Relaxed structures from a DFT study of gaseous RuMeCl2; name: dichloro(methyl)ruthenium

They can include metastable forms and fragments. An ion may have rearranged or come apart. Learned potentials proposed many of the starting structures.

The neutral form of RuMeCl2 (1 C, 2 Cl, 3 H and 1 Ru atoms, quartet), relaxed in ωB97X-D3(BJ):
7
pbc="F F F"
Ru 0.621 0.552 0.884
C -0.417 -0.372 -0.594
H -0.854 0.389 -1.242
H 0.267 -1.011 -1.154
H -1.194 -0.963 -0.111
Cl 1.925 1.755 -0.456
Cl -0.349 -0.349 2.673

The cation of RuMeCl2 (1 C, 2 Cl, 3 H and 1 Ru atoms, charge +1, triplet), relaxed in ωB97X-D3(BJ):
7
pbc="F F F"
Ru 0.717 0.264 0.88
C -0.269 -0.62 -0.604
H -1.032 0.008 -1.058
H 0.531 -0.893 -1.306
H -0.685 -1.517 -0.126
Cl 1.542 1.976 -0.027
Cl -0.804 0.782 2.241

The anion of RuMeCl2 (1 C, 2 Cl, 3 H and 1 Ru atoms, charge -1, triplet), relaxed in ωB97X-D3(BJ):
7
pbc="F F F"
Ru 0.552 0.617 0.91
C -0.364 -0.403 -0.567
H -0.857 0.311 -1.24
H 0.393 -0.959 -1.135
H -1.105 -1.099 -0.165
Cl 1.891 1.838 -0.562
Cl -0.511 -0.305 2.759
